Relaxed structures from a DFT study of an O vacancy in amorphous Ga-Zn oxide (Ga:Zn = 2:1)

They can include metastable forms and reference structures, such as a clean host or a free molecule. Learned potentials proposed many of the starting structures, and made any amorphous part.

A periodic cell (Ga48O95Zn24), relaxed in r2SCAN:
167
Lattice="12.7739 0 0 0 12.7739 0 0 0 12.7739" pbc="T T T"
O 4.77 4.048 0.01
Ga 8.912 1.688 0.077
Ga 0.868 4.488 0.136
O 7.225 4.998 0.298
Ga 4.651 11.714 0.344
Ga 9.079 11.491 0.538
O 2.817 11.756 0.502
Ga 3.636 5.432 0.626
Ga 4.171 8.526 0.726
O 10.859 7.902 1.018
O 0.055 10.081 1.07
Ga 1.944 10.189 1.097
O 9.813 0.278 1.216
O 12.682 0.835 1.238
Ga 11.524 6.214 1.287
Ga 7.088 8.997 1.252
O 7.711 2.421 1.376
Ga 6.148 3.792 1.439
Zn 1.898 0.426 1.52
O 2.189 4.451 1.515
O 7.69 10.727 1.455
O 12.573 3.922 1.808
Zn 8.308 5.82 1.774
Zn 2.806 2.601 1.929
O 10.106 5.165 1.946
O 5.287 12.418 1.91
O 8.232 7.764 2.065
O 5.563 8.378 2.081
Ga 11.232 0.714 2.329
O 3.016 9.002 2.277
O 4.159 5.94 2.413
Ga 9.833 8.466 2.495
O 10.365 10.196 2.458
O 4.853 2.958 2.55
O 12.729 6.491 2.656
O 1.349 11.492 2.709
O 6.826 5.081 2.838
Ga 12.28 10.674 2.791
Ga 11.045 3.84 2.851
Zn 4.499 1.083 3.047
Ga 8.4 1.813 3.018
O 10.273 2.185 3.017
Ga 0.964 4.711 3.134
Ga 6.542 11.872 3.155
Zn 2.959 7.275 3.253
O 8.159 0.002 3.443
Zn 5.972 6.879 3.375
Zn 4.574 9.488 3.63
O 11.471 12.198 3.586
Zn 4.043 4.449 3.682
O 2.247 3.401 3.845
Zn 9.583 11.473 3.796
O 10.286 7.462 4.023
O 12.7 9.269 4.037
O 6.287 10.291 3.976
Ga 12.153 7.444 4.121
O 1.908 5.998 4.209
O 12.062 4.272 4.348
Ga 2.148 11.904 4.287
O 5.574 0.241 4.486
O 7.648 2.554 4.48
Zn 7.135 4.384 4.644
O 4.442 7.637 4.635
O 2.859 0.776 4.743
O 7.31 7.531 4.82
O 3.453 10.688 4.77
Zn 7.401 9.431 5.218
Ga 2.003 2.4 5.348
O 5.188 4.579 5.269
Ga 8.946 6.901 5.289
O 9.104 10.382 5.301
Zn 7.103 0.985 5.459
O 8.749 5.083 5.6
O 0.807 11.614 5.56
O 0.281 1.824 5.8
Ga 0.272 9.826 5.779
Ga 1.287 5.943 5.92
O 12.613 7.11 5.874
Zn 4.348 0.35 6.077
Ga 12.037 3.499 6.051
O 10.315 2.658 6.388
Ga 4.343 7.139 6.367
Ga 12.711 0.165 6.491
O 1.032 4.237 6.475
Ga 3.308 10.287 6.539
Ga 4.962 3.314 6.552
O 10.926 12.562 6.643
O 8.27 0.064 6.669
O 3.236 2.696 6.723
O 1.759 9.287 6.684
Ga 10.179 10.853 6.697
O 9.489 7.754 6.84
O 11.604 9.728 6.832
O 5.723 1.604 6.887
O 2.654 6.59 7.003
Ga 9.41 4.226 7.134
Ga 9.655 1.129 7.204
O 4.158 8.849 7.313
O 11.268 4.741 7.407
Zn 11.417 7.781 7.405
O 6.877 9.659 7.373
O 3.445 11.912 7.393
O 5.666 6.845 7.708
Ga 8.473 8.784 7.946
O 5.973 3.896 7.955
Zn 7.526 11.59 7.97
Zn 2.257 3.663 8.101
Ga 2.013 8.051 8.083
O 8.438 2.588 8.217
O 9.221 10.461 8.287
O 0.481 12.658 8.261
O 8.452 5.299 8.432
Ga 5.671 8.624 8.395
Ga 6.57 2.065 8.567
Ga 6.594 5.479 8.552
O 0.245 8.157 8.658
O 0.629 2.911 8.809
Ga 2.215 12.096 8.813
O 10.268 0.91 9.049
Ga 12.203 4.259 8.955
O 6.91 0.238 9.146
O 10.701 7.218 9.304
O 7.804 7.847 9.371
O 2.033 10.399 9.51
Ga 11.812 12.743 9.518
O 3.246 4.455 9.588
Ga 9.1 6.517 9.702
O 2.723 7.517 9.699
Ga 9.515 2.445 9.764
O 0.417 5.628 9.801
Zn 0.167 9.896 9.755
O 11.418 11.011 9.803
O 2.668 0.739 9.87
O 10.812 3.696 10.005
O 5.106 9.156 10.03
O 5.57 2.36 10.121
Ga 12.31 7.212 10.168
Zn 1.225 1.939 10.347
Ga 2.28 5.832 10.301
O 6.382 5.296 10.444
Zn 9.624 10.576 10.353
Zn 4.385 0.962 10.476
O 7.605 10.699 10.597
Zn 3.142 9.193 10.676
Zn 4.737 3.973 10.778
Ga 7.024 12.459 10.885
O 12.526 0.723 10.988
O 8.325 2.693 11.186
O 9.195 5.588 11.284
O 12.443 8.63 11.299
Ga 6.408 9.48 11.266
Ga 7.768 4.432 11.407
O 5.335 12.546 11.617
Zn 10.717 4.395 11.832
O 8.386 0.072 12.031
O 0.755 2.926 11.986
O 2.194 5.576 12.093
Zn 6.255 6.54 12.143
O 7.216 8.212 12.296
O 10.09 10.342 12.272
O 12.123 5.578 12.448
Ga 12.207 1.73 12.489
O 2.661 9.103 12.507
O 4.469 6.941 12.594
O 10.563 2.583 12.652
Ga 11.548 9.29 12.751
O 5.29 9.99 12.757

A periodic cell (Ga48O95Zn24), relaxed in HSE06:
167
Lattice="12.7739 0 0 0 12.7739 0 0 0 12.7739" pbc="T T T"
O 4.778 4.061 0
Ga 8.913 1.685 0.068
Ga 0.869 4.481 0.147
O 7.231 4.988 0.283
Ga 4.658 11.703 0.347
Ga 9.071 11.492 0.516
O 2.828 11.734 0.518
Ga 3.635 5.427 0.627
Ga 4.183 8.522 0.729
O 10.87 7.889 1.017
O 0.067 10.066 1.08
Ga 1.954 10.17 1.101
O 9.805 0.272 1.208
O 12.674 0.826 1.23
Ga 7.103 8.978 1.242
Ga 11.529 6.202 1.299
O 7.718 2.412 1.365
Ga 6.154 3.793 1.423
O 7.712 10.697 1.433
Zn 1.889 0.398 1.524
O 2.188 4.458 1.521
O 12.584 3.916 1.827
Zn 8.318 5.803 1.761
Zn 2.79 2.607 1.928
O 5.308 12.41 1.901
O 10.117 5.153 1.959
O 8.248 7.747 2.046
O 5.577 8.376 2.076
Ga 11.227 0.699 2.314
O 3.029 8.993 2.277
O 4.16 5.93 2.412
O 4.862 2.951 2.52
Ga 9.841 8.445 2.49
O 10.386 10.165 2.476
O 12.72 6.486 2.669
O 1.351 11.48 2.723
O 6.831 5.075 2.82
Ga 12.288 10.659 2.799
Ga 11.055 3.828 2.858
Zn 4.522 1.083 3.011
Ga 8.412 1.792 2.997
O 10.28 2.175 2.998
Ga 0.965 4.709 3.146
Ga 6.53 11.88 3.177
Zn 2.972 7.258 3.257
Zn 5.981 6.881 3.37
O 8.156 12.761 3.424
Zn 4.565 9.485 3.64
O 11.468 12.186 3.567
Zn 4.065 4.426 3.668
Zn 9.584 11.456 3.781
O 2.249 3.407 3.857
O 10.29 7.458 4.024
O 12.715 9.264 4.05
O 6.273 10.299 3.981
Ga 12.155 7.446 4.127
O 1.888 6.005 4.212
Ga 2.14 11.904 4.301
O 12.062 4.259 4.355
O 5.569 0.253 4.482
O 7.677 2.538 4.458
Zn 7.152 4.363 4.62
O 4.443 7.632 4.641
O 2.84 0.771 4.768
O 7.324 7.54 4.804
O 3.442 10.691 4.789
O 5.217 4.526 5.243
Zn 7.4 9.437 5.212
Ga 8.947 6.902 5.284
O 9.095 10.403 5.31
Ga 2.004 2.397 5.351
Zn 7.1 1.001 5.457
O 8.75 5.088 5.598
O 0.795 11.618 5.566
O 0.285 1.835 5.823
Ga 0.275 9.831 5.786
Ga 1.282 5.949 5.921
O 12.612 7.114 5.877
Zn 4.338 0.357 6.077
Ga 12.039 3.505 6.06
O 10.315 2.667 6.403
Ga 4.327 7.182 6.38
Ga 12.709 0.172 6.497
O 1.022 4.256 6.491
Ga 4.964 3.311 6.552
Ga 3.304 10.301 6.558
O 10.927 12.568 6.649
O 8.267 0.086 6.673
O 3.233 2.719 6.719
O 1.756 9.309 6.715
Ga 10.177 10.862 6.697
O 9.477 7.761 6.832
O 11.594 9.733 6.814
O 5.719 1.605 6.889
O 2.641 6.621 6.996
Ga 9.413 4.237 7.128
Ga 9.657 1.136 7.206
O 4.178 8.874 7.308
O 11.266 4.738 7.413
Zn 11.403 7.796 7.395
O 6.882 9.662 7.376
O 3.439 11.921 7.407
O 5.654 6.85 7.706
Ga 8.474 8.792 7.941
O 5.963 3.898 7.955
Zn 7.533 11.599 7.964
Zn 2.257 3.676 8.104
Ga 1.979 8.05 8.089
O 8.429 2.591 8.225
O 9.221 10.463 8.284
O 0.479 12.672 8.265
O 8.444 5.303 8.417
Ga 5.683 8.626 8.396
Ga 6.587 5.48 8.539
Ga 6.568 2.062 8.568
O 0.224 8.178 8.659
O 0.637 2.937 8.832
Ga 2.209 12.11 8.825
O 10.272 0.926 9.044
Ga 12.203 4.271 8.96
O 6.898 0.232 9.151
O 10.681 7.234 9.301
O 7.798 7.845 9.351
O 2.025 10.427 9.539
Ga 11.808 12.755 9.515
O 3.236 4.485 9.59
Ga 9.088 6.517 9.689
O 2.693 7.528 9.7
Ga 9.514 2.454 9.758
O 0.4 5.651 9.807
Zn 0.167 9.913 9.783
O 11.416 11.028 9.801
O 2.671 0.743 9.882
O 10.811 3.699 9.998
O 5.114 9.151 10.028
O 5.557 2.359 10.108
Ga 12.29 7.233 10.153
Ga 2.262 5.844 10.313
Zn 1.224 1.942 10.356
O 6.388 5.293 10.43
Zn 9.633 10.573 10.36
Zn 4.392 0.952 10.487
O 7.608 10.694 10.612
Zn 3.141 9.2 10.675
Zn 4.735 3.979 10.761
Ga 7.024 12.45 10.884
O 12.52 0.732 10.983
O 8.331 2.697 11.18
O 9.191 5.582 11.262
O 12.428 8.63 11.302
Ga 6.405 9.479 11.269
Ga 7.768 4.431 11.393
O 5.341 12.537 11.623
Zn 10.716 4.391 11.826
O 8.386 0.074 12.021
O 0.767 2.914 12.01
O 2.189 5.569 12.099
Zn 6.244 6.527 12.134
O 7.202 8.201 12.287
O 10.107 10.345 12.279
Ga 12.208 1.727 12.488
O 12.121 5.553 12.472
O 2.673 9.097 12.512
O 10.563 2.57 12.636
O 4.466 6.935 12.606
Ga 11.553 9.286 12.765
O 5.289 9.985 12.752

A periodic cell (Ga48O95Zn24), relaxed in r2SCAN:
167
Lattice="12.7739 0 0 0 12.7739 0 0 0 12.7739" pbc="T T T"
Ga 11.528 9.291 0.008
Ga 8.976 1.65 0.106
Ga 0.852 4.59 0.099
O 7.053 4.886 0.349
Ga 4.669 11.677 0.338
O 2.827 11.587 0.44
Ga 3.582 5.567 0.543
Ga 9.097 11.485 0.576
Ga 4.223 8.539 0.718
Zn 3.454 2.896 0.983
O 10.771 7.9 0.986
O 0.063 10.003 1.109
Ga 1.95 10.042 1.068
O 9.853 0.27 1.246
O 12.684 0.862 1.206
Ga 7.079 9.013 1.218
Ga 11.508 6.242 1.267
Zn 1.693 0.136 1.368
O 7.906 2.418 1.489
O 2.182 4.601 1.464
O 7.736 10.703 1.503
Zn 8.363 5.892 1.693
O 3.01 1.348 1.804
Ga 6.547 3.763 1.781
O 12.593 3.954 1.771
O 10.107 5.12 1.851
O 5.383 12.357 1.864
O 8.21 7.779 2.065
O 5.584 8.397 2.101
Ga 11.288 0.68 2.344
O 3.045 8.96 2.261
O 5.052 2.992 2.412
O 4.258 5.905 2.362
Ga 9.813 8.47 2.517
O 10.383 10.185 2.497
O 12.688 6.541 2.621
O 1.334 11.412 2.718
Ga 11.08 3.854 2.82
Ga 12.301 10.605 2.852
Zn 4.51 1.073 2.955
O 7.063 5.148 2.971
Ga 8.556 1.737 3.118
O 10.397 2.161 3.082
Ga 1.047 4.693 3.066
Zn 3.048 7.216 3.224
Ga 6.587 11.851 3.15
Zn 6.051 6.91 3.415
O 8.224 12.723 3.492
Zn 4.062 4.339 3.563
O 11.523 12.178 3.603
Zn 4.604 9.482 3.683
O 2.278 3.506 3.912
Zn 9.656 11.447 3.909
O 10.275 7.436 4.015
Ga 12.161 7.456 4.125
O 6.31 10.313 4.052
O 1.833 6.082 4.152
O 12.667 9.277 4.156
O 12.048 4.31 4.333
Ga 2.108 11.836 4.298
O 5.582 0.283 4.426
O 7.747 2.557 4.501
O 4.475 7.606 4.627
O 2.85 0.697 4.728
Zn 7.182 4.372 4.779
O 3.432 10.652 4.794
O 7.351 7.584 4.87
Ga 2.049 2.308 5.225
O 5.224 4.426 5.17
Ga 8.97 6.917 5.32
Zn 7.469 9.49 5.283
O 9.215 10.371 5.42
Zn 7.064 1.024 5.457
O 0.803 11.613 5.605
O 0.308 1.858 5.747
O 8.757 5.108 5.702
Ga 1.263 5.968 5.86
O 12.555 7.097 5.894
Zn 4.354 0.269 6.019
Ga 12.06 3.513 6.006
Ga 12.74 9.897 5.977
Ga 4.285 7.237 6.385
Ga 12.738 0.211 6.484
Ga 4.894 3.281 6.532
O 10.425 2.744 6.577
O 0.876 4.367 6.591
Ga 3.165 10.303 6.566
O 8.269 0.18 6.665
O 3.154 2.719 6.683
Ga 10.525 10.656 6.708
O 10.963 12.561 6.673
O 1.588 9.354 6.774
O 5.669 1.577 6.89
O 9.588 7.757 6.87
O 2.588 6.671 6.956
Ga 9.722 1.122 7.207
O 4.197 8.944 7.232
Ga 9.37 4.274 7.258
O 6.985 9.679 7.401
O 3.407 11.928 7.399
O 11.156 4.991 7.515
Zn 11.334 7.066 7.515
O 5.614 6.882 7.718
O 5.912 3.898 7.924
Zn 7.715 11.606 7.933
Zn 2.123 3.67 8.023
Ga 8.563 8.774 7.997
Ga 1.78 8.025 8.055
O 8.422 2.657 8.237
Ga 5.684 8.694 8.343
O 9.4 10.416 8.267
O 0.494 12.728 8.269
Ga 6.569 2.039 8.533
O 8.357 5.359 8.506
Ga 6.503 5.482 8.545
O 0.018 8.138 8.637
O 0.511 2.911 8.804
Ga 2.207 12.14 8.832
Ga 12.128 4.289 8.975
O 7.01 0.241 9.146
O 10.251 0.916 9.079
O 7.777 7.915 9.425
Ga 11.836 0.025 9.525
O 3.12 4.521 9.46
O 10.58 7.14 9.497
O 2.601 7.58 9.63
O 2.009 10.459 9.563
Ga 9.477 2.44 9.786
O 0.352 5.661 9.781
Zn 0.179 9.894 9.821
O 11.471 11.061 9.827
O 2.68 0.792 9.88
Ga 8.947 6.512 9.864
O 10.724 3.742 10.027
O 5.113 9.169 9.999
O 5.57 2.362 10.085
Zn 1.238 2.001 10.325
Ga 2.206 5.886 10.251
Ga 12.224 7.205 10.266
Zn 9.679 10.595 10.351
Zn 4.408 0.946 10.487
O 6.288 5.263 10.454
Zn 4.585 3.95 10.582
Zn 3.149 9.201 10.637
O 7.658 10.689 10.581
Ga 7.056 12.441 10.882
O 12.548 0.786 10.997
O 8.3 2.627 11.235
Ga 6.465 9.433 11.2
O 12.446 8.649 11.335
Ga 7.595 4.305 11.438
O 8.994 5.525 11.413
O 5.351 12.513 11.595
Zn 10.603 4.427 11.873
O 0.838 2.978 12.002
O 2.082 5.779 12.048
O 8.378 0.05 12.088
Zn 6.276 6.523 12.113
O 7.254 8.179 12.279
O 10.112 10.371 12.283
O 12.052 5.618 12.395
Ga 12.248 1.817 12.482
O 4.323 4.02 12.507
O 4.515 6.977 12.545
O 2.689 8.998 12.472
O 10.583 2.6 12.659
O 5.365 9.96 12.734

A periodic cell (Ga48O95Zn24), relaxed in HSE06:
167
Lattice="12.7739 0 0 0 12.7739 0 0 0 12.7739" pbc="T T T"
Ga 11.541 9.29 0.015
Ga 8.975 1.648 0.098
Ga 0.85 4.576 0.111
O 7.06 4.878 0.338
Ga 4.674 11.673 0.343
Ga 3.58 5.556 0.54
O 2.838 11.571 0.459
Ga 9.092 11.485 0.554
Ga 4.23 8.533 0.719
Zn 3.437 2.902 0.996
O 10.792 7.895 0.986
O 0.078 9.997 1.116
Ga 1.961 10.026 1.067
O 9.845 0.265 1.237
O 12.68 0.848 1.196
Ga 7.089 8.997 1.208
Ga 11.516 6.236 1.285
Zn 1.695 0.125 1.381
O 7.907 2.41 1.48
O 2.185 4.584 1.466
O 7.756 10.677 1.479
Zn 8.373 5.877 1.697
O 3.029 1.326 1.787
Ga 6.552 3.759 1.765
O 12.607 3.942 1.792
O 10.12 5.118 1.877
O 5.412 12.356 1.853
O 8.228 7.768 2.039
O 5.595 8.389 2.093
Ga 11.284 0.668 2.328
O 3.054 8.948 2.259
O 5.062 2.991 2.397
O 4.25 5.896 2.358
Ga 9.821 8.46 2.504
O 10.402 10.165 2.505
O 12.685 6.54 2.639
O 1.336 11.41 2.735
Ga 11.091 3.842 2.824
Zn 4.539 1.074 2.925
Ga 12.31 10.599 2.856
O 7.062 5.137 2.958
Ga 8.564 1.721 3.099
O 10.401 2.151 3.062
Ga 1.06 4.67 3.074
Zn 3.05 7.2 3.23
Ga 6.582 11.857 3.166
Zn 6.052 6.911 3.412
O 8.225 12.713 3.476
Zn 4.077 4.33 3.563
O 11.521 12.172 3.584
Zn 4.597 9.474 3.691
O 2.288 3.488 3.917
Zn 9.658 11.433 3.894
O 10.272 7.439 4.012
O 6.302 10.314 4.045
Ga 12.152 7.465 4.127
O 1.836 6.056 4.156
O 12.668 9.279 4.166
O 12.053 4.285 4.338
Ga 2.108 11.829 4.313
O 5.59 0.285 4.424
O 7.774 2.546 4.485
O 4.47 7.6 4.635
O 2.852 0.685 4.748
Zn 7.201 4.356 4.762
O 3.428 10.649 4.813
O 7.359 7.59 4.852
Ga 2.066 2.295 5.23
O 5.245 4.394 5.161
Ga 8.967 6.92 5.311
Zn 7.463 9.494 5.279
O 9.206 10.388 5.424
Zn 7.07 1.038 5.455
O 0.8 11.614 5.612
O 8.756 5.116 5.706
O 0.327 1.849 5.758
Ga 1.25 5.965 5.855
O 12.555 7.099 5.886
Zn 4.361 0.263 6.021
Ga 12.078 3.485 5.995
Ga 12.742 9.901 5.981
Ga 4.272 7.253 6.394
Ga 12.739 0.206 6.493
Ga 4.898 3.282 6.535
O 10.446 2.766 6.608
O 0.848 4.381 6.609
Ga 3.168 10.303 6.583
O 8.274 0.207 6.676
O 3.153 2.747 6.683
Ga 10.514 10.67 6.708
O 10.964 12.574 6.679
O 1.588 9.368 6.791
O 5.67 1.581 6.889
O 2.572 6.685 6.945
O 9.573 7.769 6.857
Ga 9.729 1.139 7.213
O 4.207 8.949 7.239
Ga 9.38 4.301 7.264
O 6.982 9.68 7.398
O 3.406 11.926 7.409
Zn 11.317 7.084 7.503
O 11.134 5.034 7.556
O 5.601 6.879 7.715
O 5.909 3.901 7.924
Zn 7.719 11.617 7.926
Zn 2.121 3.687 8.028
Ga 8.559 8.782 7.99
Ga 1.759 8.021 8.05
O 8.42 2.668 8.24
Ga 5.699 8.684 8.348
O 9.392 10.418 8.265
O 0.494 12.74 8.274
Ga 6.571 2.039 8.533
O 8.348 5.368 8.504
Ga 6.498 5.483 8.541
O 0 8.154 8.616
O 0.517 2.942 8.825
Ga 2.206 12.15 8.838
Ga 12.123 4.307 8.979
O 10.253 0.933 9.077
O 7.002 0.24 9.15
O 7.75 7.911 9.395
Ga 11.829 0.034 9.521
O 3.105 4.548 9.47
O 10.539 7.22 9.508
O 2.565 7.586 9.63
O 2.004 10.479 9.579
Ga 9.476 2.451 9.782
O 0.321 5.69 9.799
Zn 0.178 9.917 9.832
O 11.464 11.074 9.815
O 2.681 0.792 9.888
Ga 8.933 6.525 9.856
O 10.726 3.742 10.027
O 5.115 9.166 9.995
O 5.553 2.361 10.066
Ga 12.199 7.246 10.23
Zn 1.231 1.999 10.33
Ga 2.178 5.898 10.267
O 6.292 5.259 10.447
Zn 9.684 10.583 10.357
Zn 4.414 0.936 10.488
Zn 4.577 3.955 10.576
Zn 3.145 9.202 10.631
O 7.656 10.685 10.596
Ga 7.055 12.435 10.881
O 12.54 0.789 10.991
O 8.302 2.635 11.229
Ga 6.451 9.44 11.206
O 12.445 8.659 11.33
Ga 7.6 4.31 11.428
O 8.994 5.526 11.393
O 5.355 12.505 11.598
Zn 10.606 4.426 11.867
O 0.839 2.966 12.018
O 8.378 0.053 12.078
O 2.073 5.769 12.061
Zn 6.264 6.515 12.105
O 7.235 8.174 12.266
O 10.131 10.374 12.286
O 12.052 5.587 12.432
Ga 12.246 1.809 12.479
O 4.314 4.015 12.502
O 2.702 8.995 12.473
O 10.582 2.588 12.648
O 4.509 6.968 12.557
O 5.36 9.958 12.735
